Relaxed structures: Fm-3m PrN(100) on F-43m CdSe(110)

6 cells of PrN(100) on 3 of CdSe(110), with [011] along [1-1-2]; the film is strained by +1.7% and −4.1% in the plane and +0.9% along its normal. The learned potential PET-MAD placed the film on the substrate, for up to three pairs of terminations. DFT then relaxed up to 6 Å on each side of the interface, with the rest of the substrate held and the rest of the film rigid, and the same atoms of each slab alone.

The interface (33 Cd, 54 N, 54 Pr and 33 Se atoms), relaxed in r2SCAN+rVV10:
174
Lattice="4.3211 6.1109 0 -8.6421 6.1109 0 0 0 60.48" pbc="T T F"
Se -2.155 1.693 7.533
Se -6.476 7.804 7.533
Se -2.155 7.804 7.533
Cd 0.005 0.479 8.265
Cd -4.316 6.59 8.265
Cd 0.005 6.59 8.265
Cd -2.156 3.071 9.757
Cd 2.165 3.071 9.757
Cd -2.156 9.182 9.757
Se -4.318 4.598 9.927
Se 0.003 4.598 9.927
Se -4.318 10.708 9.927
Se -2.156 1.574 11.995
Se -6.477 7.685 11.995
Se -2.156 7.685 11.995
Cd 0.005 0.041 12.084
Cd -4.316 6.152 12.084
Cd 0.005 6.152 12.084
Cd -2.16 3.055 14.189
Cd 2.16 3.055 14.189
Se -4.321 4.583 14.189
Se 0 4.583 14.189
Cd -2.16 9.166 14.189
Se -4.321 10.694 14.189
Cd 0 0 16.35
Se -2.161 1.528 16.35
Cd -4.321 6.111 16.35
Cd 0 6.111 16.35
Se -6.482 7.639 16.35
Se -2.161 7.639 16.35
Cd -2.16 3.055 18.51
Cd 2.16 3.055 18.51
Se -4.321 4.583 18.51
Se 0 4.583 18.51
Cd -2.16 9.166 18.51
Se -4.321 10.694 18.51
Cd 0 0 20.671
Se -2.16 1.528 20.671
Cd -4.321 6.111 20.671
Cd 0 6.111 20.671
Se -6.482 7.639 20.671
Se -2.161 7.639 20.671
Cd -2.16 3.055 22.831
Cd 2.16 3.055 22.831
Se -4.321 4.583 22.831
Se 0 4.583 22.831
Cd -2.16 9.166 22.831
Se -4.321 10.694 22.831
Se 2.123 7.511 24.895
Cd -4.329 6.128 24.951
Se -2.169 7.639 24.961
Se -6.48 7.666 24.993
Cd -0.073 6.035 25.065
Cd -4.293 12.191 25.05
Cd 2.175 3.26 27.03
Cd -2.14 9.257 27.043
Cd -2.175 2.752 27.135
Se -4.221 4.516 27.063
Se -0.158 4.471 27.219
Se -4.269 10.791 27.312
Cd -4.322 6.553 28.644
Se -6.507 7.803 29.145
Se 1.952 7.308 29.202
Se -2.127 7.763 29.188
Cd -0.327 5.724 29.547
Cd 0.039 0.135 29.58
N -0.503 5.345 31.785
Pr -0.16 2.821 31.917
N -8.484 6.284 31.912
Pr -3.765 9.811 31.94
Pr -3.037 4.906 32.018
Pr 2.026 5.821 32
Pr -5.905 6.854 31.994
Pr -0.74 8.068 31.952
N -5.539 4.375 32.134
N -2.717 2.473 32.227
N 2.346 3.437 32.178
N -3.566 7.363 32.207
N -0.143 2.818 34.431
N -2.978 4.9 34.534
N 1.998 5.88 34.519
Pr -8.426 6.361 34.537
N -0.866 7.888 34.505
N -3.728 9.963 34.501
Pr -2.642 2.322 34.57
Pr -5.559 4.347 34.574
Pr -0.495 5.386 34.571
N -5.975 6.87 34.567
Pr -3.373 7.408 34.571
Pr -6.275 9.412 34.553
N -2.671 2.313 37.179
Pr -0.15 2.822 37.179
N -5.551 4.35 37.179
Pr -3.031 4.859 37.179
N -0.51 5.369 37.179
Pr 2.01 5.878 37.179
N -8.432 6.387 37.179
Pr -5.911 6.896 37.179
N -3.391 7.406 37.179
Pr -0.87 7.915 37.179
N -6.271 9.443 37.179
Pr -3.751 9.952 37.179
Pr -2.671 2.313 39.803
N -0.15 2.822 39.803
Pr -5.551 4.35 39.803
N -3.031 4.859 39.803
Pr -0.51 5.369 39.803
N 2.01 5.878 39.803
Pr -8.432 6.387 39.803
N -5.911 6.896 39.803
Pr -3.391 7.406 39.803
N -0.87 7.915 39.803
Pr -6.271 9.443 39.803
N -3.751 9.952 39.803
N -2.671 2.313 42.426
Pr -0.15 2.822 42.426
N -5.551 4.35 42.426
Pr -3.031 4.859 42.426
N -0.51 5.369 42.426
Pr 2.01 5.878 42.426
N -8.432 6.387 42.426
Pr -5.911 6.896 42.426
N -3.391 7.406 42.426
Pr -0.87 7.915 42.426
N -6.271 9.443 42.426
Pr -3.751 9.952 42.426
Pr -2.671 2.313 45.05
N -0.15 2.822 45.05
Pr -5.551 4.35 45.05
N -3.031 4.859 45.05
Pr -0.51 5.369 45.05
N 2.01 5.878 45.05
Pr -8.432 6.387 45.05
N -5.911 6.896 45.05
Pr -3.391 7.406 45.05
N -0.87 7.915 45.05
Pr -6.271 9.443 45.05
N -3.751 9.952 45.05
N -2.671 2.313 47.674
Pr -0.15 2.822 47.674
N -5.551 4.35 47.674
Pr -3.031 4.859 47.674
N -0.51 5.369 47.674
Pr 2.01 5.878 47.674
N -8.432 6.387 47.674
Pr -5.911 6.896 47.674
N -3.391 7.406 47.674
Pr -0.87 7.915 47.674
N -6.271 9.443 47.674
Pr -3.751 9.952 47.674
Pr -2.668 2.313 50.315
Pr -5.548 4.35 50.315
Pr -0.507 5.368 50.315
Pr -8.429 6.387 50.315
Pr -3.388 7.405 50.315
Pr -6.268 9.442 50.315
N -0.152 2.826 50.412
N -3.033 4.863 50.412
N 2.008 5.882 50.412
N -5.914 6.9 50.412
N -0.872 7.919 50.412
N -3.753 9.956 50.412
N -2.668 2.311 52.791
N -5.549 4.348 52.791
N -0.508 5.367 52.791
N -8.43 6.385 52.791
N -3.389 7.404 52.791
N -6.269 9.441 52.791
Pr -0.148 2.823 52.906
Pr -3.029 4.86 52.906
Pr 2.013 5.879 52.906
Pr -5.909 6.897 52.906
Pr -0.868 7.916 52.906
Pr -3.749 9.953 52.906

The strained slab of Fm-3m PrN(100) alone (54 N and 54 Pr atoms), relaxed in r2SCAN+rVV10:
108
Lattice="4.3211 6.1109 0 -8.6421 6.1109 0 0 0 34.56" pbc="T T F"
Pr -0.152 2.786 6.863
Pr -3.035 4.819 6.863
Pr 2.009 5.841 6.863
Pr -5.914 6.858 6.863
Pr -0.875 7.875 6.863
Pr -3.754 9.914 6.863
N -2.673 2.275 6.971
N -5.553 4.312 6.971
N -0.512 5.33 6.971
N -8.434 6.348 6.971
N -3.393 7.368 6.971
N -6.274 9.404 6.971
N -0.152 2.786 9.347
N -3.034 4.822 9.347
N 2.008 5.841 9.347
N -5.914 6.859 9.347
N -0.873 7.877 9.347
N -3.754 9.915 9.347
Pr -2.674 2.274 9.412
Pr -5.555 4.31 9.412
Pr -0.513 5.329 9.412
Pr -8.435 6.348 9.412
Pr -3.394 7.366 9.412
Pr -6.274 9.403 9.412
N -2.674 2.275 12.038
Pr -0.153 2.784 12.038
N -5.554 4.312 12.038
Pr -3.034 4.821 12.038
N -0.513 5.33 12.038
Pr 2.007 5.839 12.038
N -8.435 6.349 12.038
Pr -5.914 6.858 12.038
N -3.394 7.367 12.038
Pr -0.873 7.876 12.038
N -6.274 9.404 12.038
Pr -3.754 9.913 12.038
Pr -2.674 2.275 14.661
N -0.153 2.784 14.661
Pr -5.554 4.312 14.661
N -3.034 4.821 14.661
Pr -0.513 5.33 14.661
N 2.007 5.839 14.661
Pr -8.435 6.349 14.661
N -5.914 6.858 14.661
Pr -3.394 7.367 14.661
N -0.873 7.876 14.661
Pr -6.274 9.404 14.661
N -3.754 9.913 14.661
N -2.674 2.275 17.285
Pr -0.153 2.784 17.285
N -5.554 4.312 17.285
Pr -3.034 4.821 17.285
N -0.513 5.33 17.285
Pr 2.007 5.839 17.285
N -8.435 6.349 17.285
Pr -5.914 6.858 17.285
N -3.394 7.367 17.285
Pr -0.873 7.876 17.285
N -6.274 9.404 17.285
Pr -3.754 9.913 17.285
Pr -2.674 2.275 19.909
N -0.153 2.784 19.909
Pr -5.554 4.312 19.909
N -3.034 4.821 19.909
Pr -0.513 5.33 19.909
N 2.007 5.839 19.909
Pr -8.435 6.349 19.909
N -5.914 6.858 19.909
Pr -3.394 7.367 19.909
N -0.873 7.876 19.909
Pr -6.274 9.404 19.909
N -3.754 9.913 19.909
N -2.674 2.275 22.533
Pr -0.153 2.784 22.533
N -5.554 4.312 22.533
Pr -3.034 4.821 22.533
N -0.513 5.33 22.533
Pr 2.007 5.839 22.533
N -8.435 6.349 22.533
Pr -5.914 6.858 22.533
N -3.394 7.367 22.533
Pr -0.873 7.876 22.533
N -6.274 9.404 22.533
Pr -3.754 9.913 22.533
Pr -2.671 2.274 25.174
Pr -5.551 4.311 25.174
Pr -0.51 5.33 25.174
Pr -8.432 6.348 25.174
Pr -3.391 7.367 25.174
Pr -6.271 9.404 25.174
N -0.155 2.788 25.271
N -3.036 4.825 25.271
N 2.005 5.843 25.271
N -5.917 6.862 25.271
N -0.876 7.88 25.271
N -3.756 9.917 25.271
N -2.671 2.273 27.65
N -5.552 4.31 27.65
N -0.511 5.328 27.65
N -8.433 6.347 27.65
N -3.392 7.365 27.65
N -6.272 9.402 27.65
Pr -0.151 2.785 27.765
Pr -3.032 4.822 27.765
Pr 2.01 5.84 27.765
Pr -5.912 6.859 27.765
Pr -0.871 7.877 27.765
Pr -3.752 9.914 27.765
